Relaxed surfaces of Cd3Ti2 (P-3m1)

Miller indices refer to the conventional cell with roughly a = 3.0 Å, c = 12.6 Å. A slab's termination, or an adsorbate's site, needn't be the most stable one. Unless it was free, the lattice is the bulk crystal's, which may come from another functional.

A (0001) slab (Cd3Ti2, net moment 0.3 μB), relaxed in r2SCAN+rVV10 with the first atom held:
5
Lattice="3.0112 0 0 -1.5056 2.6077 0 0 0 24.3818" pbc="T T F"
Ti 0 1.738 11.992
Cd 0 1.738 7.326
Ti 1.506 0.869 9.855
Cd 1.506 0.869 14.485
Cd 0 0 17.166
